Relaxed structures from a DFT study of C on Si's site next to interstitial Cu in SiO2 (P3221)

They can include metastable forms, forms that only their symmetry keeps from distorting, and reference structures, such as a clean host or a free molecule. Many lattices were held, and may come from another functional. Learned potentials proposed many of the starting structures, and made any amorphous part.

A supercell with the defect (1 C, 1 Cu, 96 O and 47 Si atoms, net moment 1 μB), relaxed in HSE06:
145
Lattice="-12.2981 4.2602 0 -2.4596 -12.7805 0 7.3788 4.2602 10.8321" pbc="T T T"
Si -6.06 -10.54 0.002
Si -3.637 -6.26 0.001
Si -11.004 -1.927 0.02
Si -8.541 2.269 0.003
Si -6.041 -1.986 0.058
O -12.01 -6.113 0.546
O -9.54 -1.707 0.644
O -11.978 2.471 0.645
O -7.086 2.567 0.627
O -4.616 -10.356 0.68
O -2.193 -6.006 0.659
O -7.165 -5.913 0.653
O -4.608 -1.745 0.749
O -2.154 -11.08 1.118
O -9.559 -6.832 1.113
O -4.643 1.792 1.146
O -4.689 -6.669 1.155
O -7.083 -2.477 1.189
O -2.134 -2.489 1.168
O -12.018 -2.438 1.163
O -9.5 1.72 1.176
Si -11.018 -6.563 1.739
Si -3.582 -10.833 1.819
Si -1.179 -6.48 1.815
Si -6.137 -6.405 1.808
Si -8.549 -2.228 1.803
Si -10.964 1.969 1.796
Si -6.094 2.051 1.787
Si -3.559 -2.256 1.867
O -11.529 -7.915 2.437
O -9.058 -3.624 2.419
O -11.455 0.558 2.396
O -6.648 0.68 2.433
O -1.687 -7.859 2.467
O -6.631 -7.791 2.463
O -4.058 -3.654 2.493
O -1.604 0.587 2.532
O -3.493 -9.686 2.945
O -10.933 -5.398 2.857
O -6 3.163 2.946
O -1.115 -5.354 2.965
O -6.05 -5.268 2.962
O 1.405 -1.179 2.964
O -8.511 -1.107 2.959
O -3.454 -1.174 3.061
Si -10.008 -4.278 3.549
Si -7.516 -8.499 3.612
Si -2.594 -8.536 3.616
Si -0.12 -4.243 3.571
Si -7.587 0.052 3.581
Si -9.976 4.235 3.613
Si -5.002 -4.252 3.651
Si -2.513 -0.036 3.713
O -10.944 -3.136 4.187
O -0.965 -3.017 4.165
O -3.565 -7.47 4.323
O -8.454 -7.401 4.314
O 1.381 1.114 4.256
O -8.502 1.171 4.28
O -5.749 -3.031 4.396
O -3.48 1.086 4.354
O -1.624 -9.152 4.745
O -9.087 -4.903 4.718
O 0.776 -4.896 4.742
O -6.655 -0.602 4.721
O -4.087 3.611 4.71
O -4.123 -4.986 4.77
O -9.004 3.669 4.77
O -1.589 -0.634 4.894
Si 1.276 -6.291 5.358
Si -8.543 -6.244 5.428
Si -0.871 -1.993 5.427
Si 1.335 2.25 5.398
Si -8.464 2.306 5.432
Si -3.585 2.272 5.445
Si -3.684 -6.356 5.484
Si -6.145 -1.917 5.46
O 0.681 -1.715 5.843
O -9.584 -1.792 6.035
O -6.965 2.527 5.983
O 2.788 2.508 6.036
O -7.104 -5.958 6.092
O -2.132 2.55 6.089
O -2.247 -6.068 6.154
O -4.91 -1.245 6.353
O 0.261 -6.82 6.488
O -7.15 -2.511 6.545
O -4.725 -6.865 6.603
O -4.583 1.819 6.634
O 0.332 1.783 6.573
O -7.075 6.049 6.601
O 2.967 -2.416 6.712
O -1.463 -2.609 6.752
Si -1.137 -6.539 7.223
Cu -3.073 -3.219 7.194
Si -8.598 -2.268 7.214
Si 1.436 -2.213 7.19
C -4.005 -1.553 7.204
Si -6.073 2.001 7.224
Si -1.109 2.049 7.226
Si 3.76 2.013 7.222
Si -6.177 -6.603 7.256
O -4.479 -4.215 7.642
O -4.304 4.746 7.728
O 0.948 -3.605 7.847
O -6.658 0.621 7.821
O 3.225 0.634 7.847
O -1.592 -7.904 7.933
O 3.208 -7.911 7.863
O -1.621 0.67 7.889
O -3.834 -0.646 8.092
O -0.973 -5.368 8.315
O 3.78 -5.397 8.355
O 1.34 -1.088 8.354
O -1.025 3.139 8.407
O 3.812 3.108 8.404
O -6.088 3.045 8.458
O -6.229 -5.709 8.609
Si 2.305 -8.544 9.041
Si -5.235 -4.478 9.001
Si -0.014 -4.249 8.967
Si -7.555 -0.019 9.004
Si 2.305 0.018 9.017
Si -2.637 0.101 8.978
Si -5.14 4.227 9.008
Si -0.095 4.27 9.072
O -6.068 -3.211 9.584
O 1.364 -7.419 9.695
O -0.984 -3.177 9.669
O 3.83 -3.175 9.735
O -3.524 1.203 9.708
O 1.415 1.16 9.724
O -6.045 5.379 9.671
O -1.046 5.411 9.679
O -1.87 -0.793 10.046
O 0.892 -4.897 10.136
O -6.588 -0.703 10.102
O 3.261 -0.637 10.134
O -4.235 -4.907 10.214
O 5.724 3.628 10.183
O -4.138 3.687 10.159
O 0.821 3.655 10.246
Si -6.098 -2.097 10.75
Si -1.187 -2.053 10.79
Si 6.244 2.245 10.826
